Relaxed point defects in AlGeSiBe2N5 (Cc)

Each is one defect in a periodic cell, named by the atoms that it adds and removes. Nearby atoms may have rearranged, and its site needn't be the most stable one. Unless it was free, the lattice is the bulk crystal's, which may come from another functional.

B in place of one Si atom (Al12BBe24Ge12N60Si11, charge -1), loosely relaxed in r2SCAN:
120
Lattice="0.0086 0 -9.5905 7.4257 7.6677 -0.0066 7.4257 -7.6677 -0.0066" pbc="T T T"
Be 8.952 -3.344 -9.568
Ge 10.422 -0.905 -9.597
Be 1.545 -0.796 -9.561
Be 8.901 1.763 -9.57
Ge 10.424 4.223 -9.595
N 5.885 1.78 -7.958
N 5.903 -3.333 -7.855
N 13.33 -0.777 -7.862
N 8.944 -3.341 -7.838
N 1.522 -0.79 -7.831
N 4.568 -0.81 -7.817
N 11.987 1.744 -7.82
N 8.947 1.775 -7.841
N 4.558 4.308 -7.82
N 7.395 -6.022 -7.736
N 7.397 -0.914 -7.736
N 10.43 -0.912 -7.718
N 3.002 1.646 -7.716
N 7.395 4.194 -7.742
N 10.432 4.203 -7.717
Al 7.424 0.908 -7.291
Si 5.933 3.389 -7.282
Be 4.466 -4.271 -7.2
Al 7.467 -4.226 -7.22
Ge 10.427 -4.214 -7.205
Be 8.945 -1.752 -7.174
Si 5.944 -1.68 -7.232
Be 11.891 -1.726 -7.208
Ge 3.007 -1.65 -7.194
Be 1.541 0.8 -7.168
Be 4.498 0.864 -7.249
Ge 10.414 0.9 -7.2
Si 13.366 0.869 -7.238
Be 8.945 3.355 -7.174
Al 7.467 5.982 -7.228
N 5.903 -1.78 -5.459
N 13.328 0.771 -5.465
N 5.894 3.321 -5.488
N 4.56 -4.303 -5.415
N 8.941 -1.766 -5.44
N 11.987 -1.749 -5.423
N 1.524 0.787 -5.433
N 4.565 0.806 -5.432
N 7.389 0.918 -5.378
N 8.941 3.346 -5.439
N 7.389 -4.204 -5.337
N 10.426 -4.2 -5.322
N 3.004 -1.643 -5.315
N 10.426 0.911 -5.32
N 7.392 6.016 -5.341
Al 7.469 -6 -4.82
Si 5.938 -3.423 -4.83
Be 8.954 -3.353 -4.772
Al 7.464 -0.863 -4.826
Ge 10.422 -0.902 -4.8
Si 13.365 -0.877 -4.837
Be 1.527 -0.801 -4.766
Be 4.467 -0.832 -4.802
Ge 3.01 1.653 -4.792
Si 5.94 1.684 -4.845
Be 11.887 1.714 -4.807
Be 8.933 1.751 -4.779
Al 7.445 4.213 -4.824
Ge 10.418 4.214 -4.799
Be 4.472 4.26 -4.805
N 5.901 -3.328 -3.061
N 13.328 -0.776 -3.067
N 5.897 1.776 -3.082
N 8.941 -3.342 -3.043
N 1.514 -0.794 -3.035
N 4.561 -0.805 -3.017
N 11.982 1.744 -3.023
N 8.925 1.758 -3.04
N 4.565 4.293 -3.014
N 7.39 -6.021 -2.938
N 7.389 -0.892 -2.939
N 10.427 -0.915 -2.923
N 3.009 1.642 -2.912
N 7.378 4.189 -2.936
N 10.427 4.201 -2.922
Be 4.461 -4.272 -2.4
Al 7.463 -4.225 -2.419
Ge 10.422 -4.212 -2.397
Ge 3.001 -1.651 -2.393
Si 5.939 -1.676 -2.432
Be 8.939 -1.748 -2.372
Be 11.89 -1.727 -2.408
Be 1.541 0.795 -2.359
Be 4.503 0.86 -2.361
Al 7.427 0.909 -2.36
Ge 10.408 0.897 -2.4
Si 13.361 0.869 -2.437
Si 5.928 3.392 -2.391
Be 8.942 3.352 -2.375
Al 7.461 5.98 -2.418
N 5.9 -1.784 -0.667
N 13.333 0.769 -0.668
N 8.947 3.352 -0.652
N 4.556 -4.302 -0.619
N 11.983 -1.754 -0.63
N 8.916 -1.742 -0.642
N 1.552 0.794 -0.635
N 4.668 0.869 -0.591
N 5.886 3.237 -0.636
N 7.387 -4.204 -0.54
N 10.414 -4.19 -0.525
N 3.015 -1.628 -0.518
N 10.411 0.909 -0.525
N 7.287 0.978 -0.494
N 7.384 6.001 -0.539
Al 7.486 -6.001 -0.027
Si 5.934 -3.423 -0.036
Si 13.361 -0.883 -0.042
Be 4.5 -0.785 -0.009
Al 7.426 -0.824 -0.029
Ge 3.07 1.657 -0.008
B 5.929 1.689 -0.044
Be 11.879 1.717 -0.01
Be 4.483 4.228 -0.015
Al 7.426 4.169 -0.035

B in place of one Si atom (Al12BBe24Ge12N60Si11, charge +1), loosely relaxed in r2SCAN:
120
Lattice="0.0086 0 -9.5905 7.4257 7.6677 -0.0066 7.4257 -7.6677 -0.0066" pbc="T T T"
Be 8.917 -3.328 -9.559
Ge 10.414 -0.897 -9.574
Be 1.557 -0.807 -9.553
Ge 2.99 1.74 -9.555
Be 11.933 1.705 -9.591
Be 4.499 4.285 -9.589
Ge 10.462 4.26 -9.593
B 5.888 1.89 -9.519
Be 9.307 1.931 -9.451
N 5.892 1.837 -7.954
N 5.912 -3.341 -7.853
N 13.333 -0.773 -7.853
N 8.956 1.765 -7.862
N 8.949 -3.338 -7.842
N 1.532 -0.781 -7.833
N 4.574 -0.807 -7.832
N 11.987 1.74 -7.809
N 4.562 4.334 -7.816
N 7.408 -6.027 -7.738
N 7.386 -0.896 -7.738
N 10.426 -0.909 -7.703
N 3.031 1.662 -7.723
N 7.412 4.213 -7.729
N 10.436 4.209 -7.717
Al 7.428 0.917 -7.269
Si 5.941 3.449 -7.254
Be 4.468 -4.276 -7.189
Al 7.475 -4.232 -7.209
Ge 10.438 -4.176 -7.183
Si 5.938 -1.69 -7.227
Be 8.949 -1.746 -7.166
Be 11.897 -1.705 -7.194
Ge 3.008 -1.645 -7.186
Be 1.528 0.793 -7.162
Be 4.508 0.855 -7.246
Ge 10.427 0.888 -7.163
Si 13.373 0.871 -7.227
Be 8.941 3.38 -7.159
Al 7.475 6.003 -7.21
N 5.899 -1.788 -5.464
N 4.566 0.81 -5.455
N 13.327 0.776 -5.458
N 5.897 3.347 -5.486
N 4.556 -4.31 -5.416
N 8.938 -1.766 -5.44
N 11.983 -1.74 -5.414
N 1.529 0.791 -5.438
N 7.383 0.924 -5.373
N 8.937 3.339 -5.428
N 7.396 -4.205 -5.332
N 10.431 -4.197 -5.311
N 3.004 -1.645 -5.314
N 10.411 0.913 -5.293
N 7.394 6.024 -5.327
Si 5.927 1.707 -4.874
Al 7.47 -6.002 -4.817
Si 5.935 -3.437 -4.835
Be 8.944 -3.351 -4.769
Al 7.456 -0.876 -4.837
Ge 10.416 -0.907 -4.786
Si 13.364 -0.87 -4.827
Be 1.526 -0.8 -4.766
Be 4.469 -0.841 -4.816
Ge 3.011 1.652 -4.801
Be 11.887 1.715 -4.797
Be 8.916 1.751 -4.762
Al 7.454 4.227 -4.804
Ge 10.421 4.209 -4.797
Be 4.476 4.28 -4.797
N 5.894 -3.354 -3.068
N 13.321 -0.775 -3.057
N 5.859 1.812 -3.125
N 8.939 -3.336 -3.035
N 1.515 -0.786 -3.036
N 4.562 -0.815 -3.036
N 8.877 1.741 -2.978
N 11.971 1.737 -3.016
N 4.566 4.313 -3.005
N 7.399 -6.03 -2.932
N 7.371 -0.915 -2.946
N 10.414 -0.913 -2.908
N 3.021 1.641 -2.909
N 7.384 4.193 -2.909
N 10.418 4.192 -2.917
Al 7.328 0.88 -2.462
Be 4.456 -4.286 -2.403
Al 7.463 -4.233 -2.425
Ge 10.427 -4.205 -2.427
Ge 2.996 -1.654 -2.413
Si 5.922 -1.715 -2.449
Be 8.93 -1.739 -2.376
Be 11.885 -1.71 -2.399
Be 1.547 0.799 -2.386
Be 4.526 0.85 -2.449
Ge 10.399 0.894 -2.4
Si 13.361 0.868 -2.436
Be 8.936 3.35 -2.364
Si 5.924 3.413 -2.396
Al 7.46 5.996 -2.416
N 5.867 -1.861 -0.683
N 4.937 0.75 -0.693
N 13.346 0.771 -0.663
N 4.554 -4.331 -0.615
N 8.886 -1.698 -0.636
N 11.973 -1.734 -0.619
N 1.592 0.789 -0.644
N 6.599 0.775 -0.641
N 5.889 3.285 -0.611
N 8.969 3.345 -0.626
N 7.407 -4.215 -0.538
N 10.452 -4.177 -0.541
N 3.022 -1.612 -0.53
N 10.441 0.913 -0.518
N 7.396 6.017 -0.533
Al 7.488 -6.01 -0.026
Si 5.935 -3.472 -0.031
Be 4.526 -0.865 -0.007
Al 7.333 -0.914 -0.008
Si 13.365 -0.876 -0.03
Al 7.455 4.205 -0.015
